Relaxed structures: Ag2ZnSnTe4

In Ag2ZnSnTe4, every Ag atom was replaced by Li or Au. Each began in the structure of Ag2ZnSnTe4, and the atoms and the lattice relaxed within its symmetry.

Ag2ZnSnTe4 (I-42m), relaxed in r2SCAN (our DFT code):
{"group": "I-42m", "cell": {"a": 6.273, "c": 13.091}, "sites": [["Ag", "4d", 0, 0.5, 0.25], ["Sn", "2b", 0, 0, 0.5], ["Te", "8i", 0.2413, 0.2413, 0.1231], ["Zn", "2a", 0, 0, 0]]}

Ag2ZnSnTe4 (I-42m), relaxed in BEEF-vdW (VASP):
{"group": "I-42m", "cell": {"a": 6.402, "c": 13.337}, "sites": [["Ag", "4d", 0, 0.5, 0.25], ["Sn", "2b", 0, 0, 0.5], ["Te", "8i", 0.2418, 0.2418, 0.1232], ["Zn", "2a", 0, 0, 0]]}

Ag2ZnSnTe4 (I-42m), relaxed in r2SCAN+D3(BJ)-ATM (our DFT code):
{"group": "I-42m", "cell": {"a": 6.24, "c": 13.032}, "sites": [["Ag", "4d", 0, 0.5, 0.25], ["Sn", "2b", 0, 0, 0.5], ["Te", "8i", 0.241, 0.241, 0.1233], ["Zn", "2a", 0, 0, 0]]}

Li2ZnSnTe4 (I-42m), relaxed in r2SCAN (our DFT code):
{"group": "I-42m", "cell": {"a": 6.187, "c": 13.042}, "sites": [["Li", "4d", 0, 0.5, 0.25], ["Sn", "2b", 0, 0, 0.5], ["Te", "8i", 0.2423, 0.2423, 0.1246], ["Zn", "2a", 0, 0, 0]]}

Li2ZnSnTe4 (I-42m), relaxed in PBEsol (our DFT code):
{"group": "I-42m", "cell": {"a": 6.139, "c": 12.854}, "sites": [["Li", "4d", 0, 0.5, 0.25], ["Sn", "2b", 0, 0, 0.5], ["Te", "8i", 0.2408, 0.2408, 0.1263], ["Zn", "2a", 0, 0, 0]]}

Li2ZnSnTe4 (I-42m), relaxed in BEEF-vdW (VASP):
{"group": "I-42m", "cell": {"a": 6.297, "c": 13.022}, "sites": [["Li", "4d", 0, 0.5, 0.25], ["Sn", "2b", 0, 0, 0.5], ["Te", "8i", 0.2427, 0.2427, 0.1275], ["Zn", "2a", 0, 0, 0]]}

Li2ZnSnTe4 (I-42m), relaxed in r2SCAN+D3(BJ)-ATM (our DFT code):
{"group": "I-42m", "cell": {"a": 6.153, "c": 12.92}, "sites": [["Li", "4d", 0, 0.5, 0.25], ["Sn", "2b", 0, 0, 0.5], ["Te", "8i", 0.2419, 0.2419, 0.1256], ["Zn", "2a", 0, 0, 0]]}

Au2ZnSnTe4 (I-42m), relaxed in r2SCAN (our DFT code):
{"group": "I-42m", "cell": {"a": 6.301, "c": 12.724}, "sites": [["Au", "4d", 0, 0.5, 0.25], ["Sn", "2b", 0, 0, 0.5], ["Te", "8i", 0.2395, 0.2395, 0.1274], ["Zn", "2a", 0, 0, 0]]}

Au2ZnSnTe4 (I-42m), relaxed in BEEF-vdW (VASP):
{"group": "I-42m", "cell": {"a": 6.433, "c": 12.994}, "sites": [["Au", "4d", 0, 0.5, 0.25], ["Sn", "2b", 0, 0, 0.5], ["Te", "8i", 0.2394, 0.2394, 0.1274], ["Zn", "2a", 0, 0, 0]]}

Au2ZnSnTe4 (I-42m), relaxed in r2SCAN+D3(BJ)-ATM (our DFT code):
{"group": "I-42m", "cell": {"a": 6.271, "c": 12.673}, "sites": [["Au", "4d", 0, 0.5, 0.25], ["Sn", "2b", 0, 0, 0.5], ["Te", "8i", 0.2393, 0.2393, 0.1272], ["Zn", "2a", 0, 0, 0]]}

Au2ZnSnTe4 (I-42m), held on the lattice of Ag2ZnSnTe4, relaxed in r2SCAN (our DFT code):
{"group": "I-42m", "cell": {"a": 6.273, "c": 13.093}, "sites": [["Au", "4d", 0, 0.5, 0.25], ["Sn", "2b", 0, 0, 0.5], ["Te", "8i", 0.2397, 0.2397, 0.127], ["Zn", "2a", 0, 0, 0]]}

Au2ZnSnTe4 (I-42m), held on the lattice of Ag2ZnSnTe4, relaxed in PBEsol (our DFT code):
{"group": "I-42m", "cell": {"a": 6.243, "c": 12.806}, "sites": [["Au", "4d", 0, 0.5, 0.25], ["Sn", "2b", 0, 0, 0.5], ["Te", "8i", 0.2371, 0.2371, 0.1288], ["Zn", "2a", 0, 0, 0]]}

Au2ZnSnTe4 (I-42m), held on the lattice of Ag2ZnSnTe4, relaxed in BEEF-vdW (VASP):
{"group": "I-42m", "cell": {"a": 6.402, "c": 13.341}, "sites": [["Au", "4d", 0, 0.5, 0.25], ["Sn", "2b", 0, 0, 0.5], ["Te", "8i", 0.2396, 0.2396, 0.127], ["Zn", "2a", 0, 0, 0]]}

Au2ZnSnTe4 (I-42m), held on the lattice of Ag2ZnSnTe4, relaxed in r2SCAN+D3(BJ)-ATM (our DFT code):
{"group": "I-42m", "cell": {"a": 6.24, "c": 13.033}, "sites": [["Au", "4d", 0, 0.5, 0.25], ["Sn", "2b", 0, 0, 0.5], ["Te", "8i", 0.2395, 0.2395, 0.1269], ["Zn", "2a", 0, 0, 0]]}
